Relaxed structures: P63/mmc CuS(0001) on Fm-3m Au(111)

4 cells of CuS(0001) on 7 of Au(111), with [1-210] along [2-31]; the film is strained by +2.4% and +2.4% in the plane and −1.1% along its normal. The learned potential PET-MAD placed the film on the substrate, for up to three pairs of terminations. DFT then relaxed up to 6 Å on each side of the interface, with the rest of the substrate held and the rest of the film rigid, and the same atoms of each slab alone.

The interface (35 Au, 24 Cu and 24 S atoms), relaxed in r2SCAN+rVV10:
83
Lattice="-1.4537 7.5535 0 -5.8147 -5.0357 0 0 0 40.32" pbc="T T F"
Au -5.813 -3.36 7.338
Au -4.359 -0.842 7.338
Au -1.452 -0.842 7.338
Au -5.813 1.676 7.338
Au -2.906 1.676 7.338
Au -4.359 4.194 7.338
Au -1.452 4.194 7.338
Au -4.361 -2.522 9.766
Au -5.814 -0.004 9.766
Au -2.907 -0.004 9.766
Au -4.361 2.514 9.766
Au -1.454 2.514 9.766
Au -2.907 5.032 9.766
Au -1.453 7.55 9.766
Au -5.815 -1.679 12.137
Au -2.907 -1.679 12.137
Au -4.361 0.839 12.137
Au -1.454 0.839 12.137
Au -5.815 3.357 12.137
Au -2.907 3.357 12.137
Au -1.454 5.875 12.137
Au -5.813 -3.364 14.501
Au -4.353 -0.836 14.498
Au -1.442 -0.833 14.484
Au -5.817 1.671 14.518
Au -2.894 1.693 14.505
Au -4.361 4.191 14.478
Au -1.428 4.186 14.498
Au -2.885 5.024 16.825
Au -4.325 -2.554 16.875
Au -5.787 0.008 16.939
Au -2.91 -0.011 16.865
Au -0.021 -0.018 16.941
Au -4.339 2.513 16.891
Au -1.424 2.537 16.957
Cu -5.103 -1.454 19.14
Cu -2.055 1.026 19.136
Cu -5.763 2.275 19.15
Cu -2.89 4.79 19.411
S -5.732 -3.573 19.824
S -2.879 -1.048 19.794
S -6.516 0.206 19.838
S -3.578 2.673 19.809
S -2.864 -1.055 21.934
S -5.759 -3.581 21.954
S -6.495 0.191 21.977
S -3.594 2.694 21.953
Cu -4.317 0.606 22.611
Cu -1.417 3.123 22.602
Cu -5.03 4.396 22.6
Cu -2.139 6.915 22.601
Cu -5.026 -1.513 24.928
S -4.299 0.586 24.928
Cu -2.118 1.005 24.928
Cu -5.753 2.264 24.928
S -1.392 3.103 24.928
S -5.026 4.363 24.928
Cu -2.845 4.781 24.928
S -2.119 6.88 24.928
Cu -4.299 0.585 27.241
Cu -1.392 3.103 27.241
Cu -5.026 4.362 27.241
Cu -2.118 6.88 27.241
S -5.753 -3.611 27.899
S -2.845 -1.093 27.899
S -6.48 0.165 27.899
S -3.572 2.683 27.899
S -5.745 -3.611 30.003
S -2.838 -1.093 30.003
S -6.472 0.166 30.003
S -3.565 2.684 30.003
Cu -5.019 -1.509 30.711
Cu -2.112 1.008 30.711
Cu -5.746 2.267 30.711
Cu -2.839 4.785 30.711
S -5.022 -1.522 32.977
Cu -4.296 0.577 32.962
S -2.115 0.996 32.977
S -5.749 2.255 32.977
Cu -1.388 3.095 32.962
Cu -5.022 4.354 32.962
S -2.842 4.773 32.977
Cu -2.115 6.872 32.962

The strained slab of P63/mmc CuS(0001) alone (24 Cu and 24 S atoms), relaxed in r2SCAN+rVV10:
48
Lattice="-1.4537 7.5535 0 -5.8147 -5.0357 0 0 0 26.88" pbc="T T F"
Cu -5.157 -1.492 6.748
Cu -2.25 1.026 6.748
Cu -5.884 2.285 6.749
Cu -2.977 4.803 6.749
S -5.883 -3.591 6.91
S -2.975 -1.073 6.91
S -6.609 0.186 6.91
S -3.702 2.704 6.911
S -5.907 -3.57 9.081
S -3.001 -1.052 9.081
S -6.634 0.207 9.081
S -3.727 2.725 9.081
Cu -3.738 -3.151 9.772
Cu -0.83 -0.634 9.772
Cu -4.463 0.627 9.772
Cu -1.555 3.145 9.772
Cu -5.014 -1.498 12.055
S -4.287 0.601 12.054
Cu -2.106 1.02 12.055
Cu -5.74 2.279 12.055
S -1.38 3.118 12.054
S -5.014 4.377 12.054
Cu -2.833 4.796 12.055
S -2.106 6.895 12.054
Cu -4.287 0.6 14.367
Cu -1.379 3.118 14.367
Cu -5.014 4.377 14.367
Cu -2.106 6.894 14.367
S -5.741 -3.596 15.026
S -2.833 -1.079 15.026
S -6.468 0.18 15.026
S -3.56 2.698 15.026
S -5.733 -3.596 17.13
S -2.826 -1.078 17.13
S -6.46 0.181 17.13
S -3.553 2.699 17.13
Cu -5.007 -1.495 17.837
Cu -2.1 1.023 17.837
Cu -5.734 2.282 17.837
Cu -2.826 4.8 17.837
S -5.01 -1.507 20.103
Cu -4.283 0.592 20.089
S -2.103 1.011 20.103
S -5.737 2.27 20.103
Cu -1.376 3.11 20.089
Cu -5.01 4.369 20.089
S -2.83 4.788 20.103
Cu -2.103 6.887 20.089

The interface (35 Au, 24 Cu and 24 S atoms), relaxed in r2SCAN+rVV10:
83
Lattice="-1.4537 7.5535 0 -5.8147 -5.0357 0 0 0 40.32" pbc="T T F"
Au -5.813 -3.36 7.431
Au -4.359 -0.842 7.431
Au -1.452 -0.842 7.431
Au -5.813 1.676 7.431
Au -2.906 1.676 7.431
Au -4.359 4.194 7.431
Au -1.452 4.194 7.431
Au -4.361 -2.522 9.858
Au -5.814 -0.004 9.858
Au -2.907 -0.004 9.858
Au -4.361 2.514 9.858
Au -1.454 2.514 9.858
Au -2.907 5.032 9.858
Au -1.453 7.55 9.858
Au -5.815 -1.679 12.23
Au -2.907 -1.679 12.23
Au -4.361 0.839 12.23
Au -1.454 0.839 12.23
Au -5.815 3.357 12.23
Au -2.907 3.357 12.23
Au -1.454 5.875 12.23
Au -5.813 -3.346 14.559
Au -4.366 -0.817 14.611
Au -1.454 -0.82 14.569
Au -5.796 1.689 14.608
Au -2.912 1.676 14.615
Au -4.369 4.201 14.572
Au -1.445 4.2 14.571
Au -4.359 -2.513 16.934
Au -0.008 0.018 16.921
Au -1.442 2.536 16.934
Au -2.905 5.049 16.877
Au -5.832 0.03 16.981
Au -2.908 -0.01 16.992
Au -4.338 2.544 16.992
Cu -5.056 -1.263 19.283
Cu -2.213 1.375 19.296
Cu -5.908 2.53 19.282
Cu -2.929 5.08 19.484
S -5.85 -3.32 19.636
S -2.905 -0.762 19.61
S -6.548 0.411 19.61
S -3.717 2.992 19.613
Cu -5.867 -3.307 21.902
Cu -2.951 -0.78 21.902
Cu -6.589 0.46 21.898
Cu -3.697 2.99 21.903
S -3.688 -2.878 22.532
S -0.768 -0.372 22.532
S -4.412 0.89 22.532
S -1.51 3.402 22.532
S -3.683 -2.898 24.639
S -0.775 -0.38 24.639
S -4.409 0.879 24.639
S -1.502 3.397 24.639
Cu -5.137 -1.219 25.3
Cu -2.23 1.299 25.3
Cu -5.864 2.558 25.3
Cu -2.957 5.076 25.3
Cu -5.866 -3.319 27.611
S -5.139 -1.22 27.612
Cu -2.959 -0.801 27.611
Cu -6.593 0.458 27.611
S -2.231 1.297 27.612
S -5.866 2.556 27.612
Cu -3.685 2.976 27.611
S -2.958 5.074 27.612
Cu -5.162 -1.212 29.912
Cu -2.254 1.306 29.912
Cu -5.889 2.565 29.912
Cu -2.981 5.083 29.912
S -3.704 -2.89 30.564
S -0.796 -0.372 30.564
S -4.43 0.887 30.564
S -1.523 3.405 30.564
S -3.714 -2.921 32.748
S -0.806 -0.403 32.748
S -4.441 0.856 32.748
S -1.533 3.374 32.748
Cu -5.896 -3.338 32.892
Cu -2.988 -0.82 32.892
Cu -6.623 0.439 32.892
Cu -3.715 2.957 32.892

The strained slab of P63/mmc CuS(0001) alone (24 Cu and 24 S atoms), relaxed in r2SCAN+rVV10:
48
Lattice="-1.4537 7.5535 0 -5.8147 -5.0357 0 0 0 26.88" pbc="T T F"
S -5.867 -3.291 6.744
S -2.96 -0.773 6.744
S -6.594 0.486 6.744
S -3.687 3.004 6.744
Cu -5.141 -1.194 6.787
Cu -2.233 1.324 6.787
Cu -5.868 2.582 6.787
Cu -2.961 5.1 6.787
Cu -5.865 -3.289 9.013
Cu -2.958 -0.771 9.013
Cu -6.592 0.488 9.013
Cu -3.684 3.006 9.013
S -3.684 -2.867 9.755
S -0.777 -0.349 9.755
S -4.411 0.91 9.755
S -1.504 3.428 9.755
S -3.684 -2.867 11.852
S -0.776 -0.349 11.852
S -4.411 0.91 11.852
S -1.503 3.428 11.852
Cu -5.138 -1.188 12.513
Cu -2.231 1.33 12.513
Cu -5.865 2.589 12.513
Cu -2.958 5.107 12.513
Cu -5.867 -3.288 14.825
S -5.14 -1.19 14.825
Cu -2.96 -0.77 14.825
Cu -6.594 0.489 14.825
S -2.233 1.328 14.825
S -5.867 2.587 14.825
Cu -3.687 3.007 14.825
S -2.959 5.105 14.825
Cu -5.163 -1.181 17.125
Cu -2.256 1.337 17.125
Cu -5.89 2.596 17.125
Cu -2.982 5.114 17.125
S -3.705 -2.859 17.778
S -0.797 -0.341 17.778
S -4.432 0.918 17.778
S -1.524 3.435 17.778
S -3.715 -2.89 19.961
S -0.807 -0.372 19.961
S -4.442 0.887 19.961
S -1.534 3.405 19.961
Cu -5.897 -3.307 20.105
Cu -2.99 -0.789 20.105
Cu -6.624 0.47 20.105
Cu -3.716 2.987 20.105
